Relaxed structures from a DFT study of MgCp2 adsorbed on Si(111), with one H on each top Si atom

They can include metastable forms and reference structures, such as a clean host or a free molecule. Learned potentials proposed many of the starting structures, and made any amorphous part.

A slab (C10H28MgSi54), relaxed in r2SCAN+rVV10 with the first 27 atoms held:
93
Lattice="11.531 0 0 -5.7655 9.9862 0 0 0 31" pbc="T T F"
H 1.922 1.11 5
H 5.766 1.11 5
H 9.609 1.11 5
H 0 4.438 5
H 3.844 4.438 5
H 7.687 4.438 5
H -1.922 7.767 5
H 1.922 7.767 5
H 5.766 7.767 5
Si 1.922 1.11 6.496
Si 5.766 1.11 6.496
Si 9.609 1.11 6.496
Si 0 4.438 6.496
Si 3.844 4.438 6.496
Si 7.687 4.438 6.496
Si -1.922 7.767 6.496
Si 1.922 7.767 6.496
Si 5.766 7.767 6.496
Si 0 0 7.28
Si 3.844 0 7.28
Si 7.687 0 7.28
Si -1.922 3.329 7.28
Si 1.922 3.329 7.28
Si 5.766 3.329 7.28
Si -3.844 6.657 7.28
Si 0 6.657 7.28
Si 3.844 6.657 7.28
Si 0.001 0.001 9.628
Si 3.845 0.001 9.63
Si 7.688 0.001 9.628
Si -1.921 3.331 9.628
Si 1.923 3.329 9.629
Si 5.766 3.33 9.629
Si -3.842 6.658 9.631
Si 0 6.659 9.631
Si 3.845 6.658 9.629
Si 0.001 2.22 10.413
Si 3.845 2.22 10.418
Si 7.69 2.22 10.41
Si -1.92 5.548 10.421
Si 1.924 5.548 10.414
Si 5.767 5.549 10.419
Si -3.842 8.877 10.417
Si 0.003 8.878 10.419
Si 3.845 8.878 10.413
Si -0.001 2.22 12.763
Si 3.847 2.221 12.77
Si 7.691 2.223 12.758
Si -1.921 5.548 12.775
Si 1.927 5.547 12.764
Si 5.769 5.547 12.771
Si -3.842 8.878 12.769
Si 0.005 8.883 12.772
Si 3.845 8.88 12.763
Si 1.921 1.113 13.526
Si 5.774 1.118 13.53
Si 9.609 1.112 13.529
Si 0.007 4.438 13.527
Si 3.847 4.439 13.534
Si 7.689 4.435 13.535
Si -1.917 7.771 13.527
Si 1.927 7.766 13.526
Si 5.765 7.769 13.527
H 1.905 1.118 15.022
H 5.788 1.135 15.023
H 9.608 1.113 15.024
H 0.022 4.429 15.023
H 3.843 4.44 15.029
H 7.683 4.417 15.029
H -1.916 7.775 15.022
H 1.941 7.756 15.022
H 5.752 7.78 15.023
H 3.712 0.268 16.43
H -1.722 5.437 16.44
H 0.283 8.918 16.439
H 7.47 6.766 16.459
C -2.259 5.765 17.318
C -3.493 6.466 17.328
C -0.279 9.223 17.31
C -1.51 9.927 17.306
Mg -1.884 7.849 18.27
C 3.868 0.156 18.652
C -1.862 5.559 18.663
C -3.857 6.692 18.679
C 0.095 9.004 18.66
H 2.981 0.676 18.982
H -0.97 5.045 18.989
H 6.779 7.192 19.02
H 0.992 8.505 18.996
C -2.85 6.132 19.504
C -0.905 9.572 19.489
H -2.842 6.13 20.584
H -0.904 9.58 20.57

A slab (C10H28MgSi54), relaxed in r2SCAN+rVV10 with the first 27 atoms held:
93
Lattice="11.531 0 0 -5.7655 9.9862 0 0 0 31" pbc="T T F"
H 1.922 1.11 5
H 5.766 1.11 5
H 9.609 1.11 5
H 0 4.438 5
H 3.844 4.438 5
H 7.687 4.438 5
H -1.922 7.767 5
H 1.922 7.767 5
H 5.766 7.767 5
Si 1.922 1.11 6.496
Si 5.766 1.11 6.496
Si 9.609 1.11 6.496
Si 0 4.438 6.496
Si 3.844 4.438 6.496
Si 7.687 4.438 6.496
Si -1.922 7.767 6.496
Si 1.922 7.767 6.496
Si 5.766 7.767 6.496
Si 0 0 7.28
Si 3.844 0 7.28
Si 7.687 0 7.28
Si -1.922 3.329 7.28
Si 1.922 3.329 7.28
Si 5.766 3.329 7.28
Si -3.844 6.657 7.28
Si 0 6.657 7.28
Si 3.844 6.657 7.28
Si 0 0.001 9.629
Si 3.845 0.002 9.629
Si 7.688 0 9.63
Si -1.921 3.328 9.63
Si 1.924 3.33 9.632
Si 5.765 3.327 9.629
Si -3.842 6.658 9.623
Si 0.003 6.657 9.629
Si 3.842 6.657 9.629
Si 0.002 2.219 10.419
Si 3.844 2.218 10.424
Si 7.688 2.219 10.417
Si -1.922 5.549 10.408
Si 1.922 5.547 10.425
Si 5.769 5.55 10.404
Si -3.842 8.875 10.409
Si 0.001 8.876 10.416
Si 3.844 8.876 10.417
Si 5.766 5.547 12.747
Si 0.002 2.219 12.773
Si 3.845 2.223 12.779
Si 7.688 2.219 12.769
Si -1.924 5.548 12.756
Si 1.927 5.545 12.781
Si -3.844 8.874 12.757
Si 0.002 8.877 12.768
Si 3.845 8.875 12.769
Si 1.925 1.101 13.527
Si 5.767 1.109 13.534
Si 9.61 1.108 13.53
Si -0.006 4.442 13.526
Si 3.857 4.443 13.532
Si 7.685 4.442 13.522
Si -1.922 7.766 13.522
Si 1.923 7.766 13.534
Si 5.769 7.761 13.522
H 1.917 1.06 15.022
H 5.775 1.104 15.03
H 9.61 1.109 15.027
H 7.683 4.449 15.018
H -0.05 4.454 15.02
H 3.92 4.477 15.016
H -1.926 7.763 15.019
H 1.924 7.777 15.031
H 5.773 7.755 15.019
H 1.275 2.947 16.561
C 2.159 3.481 16.88
H 1.458 5.598 16.965
H 3.684 1.861 17.055
C 3.428 2.907 17.146
C 2.254 4.879 17.098
C 4.308 3.951 17.53
C 3.582 5.17 17.5
H 3.978 6.15 17.723
H 5.354 3.84 17.779
Mg 2.625 3.814 19.134
H -0.095 3.341 20.387
H 1.682 1.337 20.607
C 0.939 3.439 20.682
C 1.877 2.382 20.797
C 1.593 4.646 21.037
H 1.144 5.628 21.062
C 3.111 2.936 21.224
H 4.021 2.387 21.418
C 2.936 4.335 21.372
H 3.688 5.038 21.699

A slab (C10H28MgSi54), relaxed in r2SCAN+rVV10 with the first 27 atoms held:
93
Lattice="11.531 0 0 -5.7655 9.9862 0 0 0 31" pbc="T T F"
H 1.922 1.11 5
H 5.766 1.11 5
H 9.609 1.11 5
H 0 4.438 5
H 3.844 4.438 5
H 7.687 4.438 5
H -1.922 7.767 5
H 1.922 7.767 5
H 5.766 7.767 5
Si 1.922 1.11 6.496
Si 5.766 1.11 6.496
Si 9.609 1.11 6.496
Si 0 4.438 6.496
Si 3.844 4.438 6.496
Si 7.687 4.438 6.496
Si -1.922 7.767 6.496
Si 1.922 7.767 6.496
Si 5.766 7.767 6.496
Si 0 0 7.28
Si 3.844 0 7.28
Si 7.687 0 7.28
Si -1.922 3.329 7.28
Si 1.922 3.329 7.28
Si 5.766 3.329 7.28
Si -3.844 6.657 7.28
Si 0 6.657 7.28
Si 3.844 6.657 7.28
Si 3.845 -0.001 9.63
Si 7.69 0 9.632
Si -1.922 3.329 9.629
Si 1.925 3.328 9.623
Si 5.767 3.329 9.629
Si -3.843 6.658 9.63
Si 0 6.658 9.63
Si 3.845 6.66 9.63
Si 5.764 9.984 9.63
Si 0.005 2.22 10.405
Si 3.845 2.219 10.413
Si 7.687 2.219 10.42
Si -1.921 5.547 10.417
Si 1.924 5.546 10.408
Si 5.767 5.548 10.416
Si -3.843 8.877 10.417
Si 0.002 8.877 10.419
Si 3.844 8.876 10.431
Si 0.001 2.218 12.749
Si 3.845 2.218 12.764
Si 7.694 2.217 12.772
Si -1.92 5.546 12.77
Si 1.922 5.545 12.756
Si 5.769 5.548 12.768
Si -3.843 8.877 12.769
Si 0.002 8.877 12.773
Si 3.845 8.882 12.789
Si 1.92 1.113 13.525
Si 5.767 1.113 13.53
Si 9.62 1.119 13.535
Si 0.004 4.433 13.522
Si 3.844 4.438 13.523
Si 7.689 4.436 13.532
Si -1.921 7.766 13.53
Si 1.921 7.757 13.528
Si 5.77 7.765 13.535
H 1.916 1.117 15.022
H 5.744 1.124 15.026
H 9.666 1.174 15.019
H 0.011 4.428 15.019
H 3.84 4.44 15.02
H 7.688 4.44 15.029
H 1.899 7.708 15.022
H -1.921 7.767 15.027
H 5.788 7.754 15.032
H 1.363 9.598 16.666
H 3.707 8.29 16.82
C 8.078 0.042 16.951
C 3.549 9.338 17.031
C 8.309 1.398 17.296
H 7.567 2.184 17.312
C 10.31 0.281 17.426
H 11.361 0.068 17.558
C 9.689 1.546 17.589
H -1.348 2.466 17.866
Mg 8.778 0.098 19.169
H 1.348 7.88 20.421
C 1.962 8.716 20.721
H 6.262 0.409 20.836
C 7.279 0.058 20.939
H 3.989 7.804 20.916
C 3.355 8.677 20.981
C 8.394 0.838 21.335
C 3.768 9.979 21.361
H 10.535 0.287 21.638
H 8.377 1.888 21.588

A slab (C10H28MgSi54), relaxed in r2SCAN+rVV10 with the first 27 atoms held:
93
Lattice="11.531 0 0 -5.7655 9.9862 0 0 0 31" pbc="T T F"
H 1.922 1.11 5
H 5.766 1.11 5
H 9.609 1.11 5
H 0 4.438 5
H 3.844 4.438 5
H 7.687 4.438 5
H -1.922 7.767 5
H 1.922 7.767 5
H 5.766 7.767 5
Si 1.922 1.11 6.496
Si 5.766 1.11 6.496
Si 9.609 1.11 6.496
Si 0 4.438 6.496
Si 3.844 4.438 6.496
Si 7.687 4.438 6.496
Si -1.922 7.767 6.496
Si 1.922 7.767 6.496
Si 5.766 7.767 6.496
Si 0 0 7.28
Si 3.844 0 7.28
Si 7.687 0 7.28
Si -1.922 3.329 7.28
Si 1.922 3.329 7.28
Si 5.766 3.329 7.28
Si -3.844 6.657 7.28
Si 0 6.657 7.28
Si 3.844 6.657 7.28
Si 3.843 0.001 9.631
Si 7.685 -0.001 9.63
Si 11.528 0 9.628
Si 1.921 3.328 9.628
Si 5.763 3.328 9.631
Si 9.607 3.329 9.628
Si -0.002 6.659 9.628
Si 3.843 6.658 9.629
Si 7.686 6.656 9.628
Si -0.001 2.219 10.413
Si 3.841 2.22 10.422
Si 7.686 2.219 10.415
Si -1.923 5.547 10.413
Si 1.919 5.548 10.411
Si 5.765 5.548 10.416
Si -3.845 8.876 10.411
Si -0.002 8.876 10.421
Si 3.843 8.877 10.417
Si -0.003 2.221 12.764
Si 3.839 2.223 12.777
Si 7.686 2.219 12.767
Si -1.922 5.545 12.764
Si 1.918 5.549 12.758
Si 5.762 5.548 12.768
Si -3.849 8.874 12.76
Si -0.001 8.874 12.775
Si 3.841 8.875 12.769
Si 1.914 1.104 13.524
Si 5.764 1.11 13.527
Si 9.609 1.109 13.527
Si 0.001 4.439 13.53
Si 3.837 4.447 13.53
Si 7.687 4.439 13.526
Si -1.929 7.764 13.524
Si 1.923 7.761 13.534
Si 5.764 7.766 13.531
H 1.894 1.087 15.02
H 5.772 1.114 15.022
H 9.617 1.117 15.023
H 0.003 4.44 15.025
H 7.698 4.441 15.023
H 3.827 4.471 15.023
H 1.932 7.746 15.028
H -1.951 7.754 15.02
H 5.769 7.768 15.027
H 3.56 2.193 16.273
H -0.218 8.695 16.359
H 5.872 3.546 16.524
H 7.865 0.059 16.563
C 4.035 2.473 17.202
C 5.254 3.186 17.334
C 0.257 9.007 17.278
C 1.479 9.719 17.386
Mg 5.56 1.077 18.254
C 3.541 2.203 18.503
C -0.226 8.764 18.588
H 2.622 1.685 18.737
C 5.513 3.356 18.718
H -1.132 8.232 18.842
C 1.751 9.916 18.763
H 6.36 3.871 19.146
H 8.381 0.43 19.174
C 4.454 2.749 19.44
C 0.697 9.325 19.507
H 4.354 2.72 20.515
H 0.618 9.296 20.583
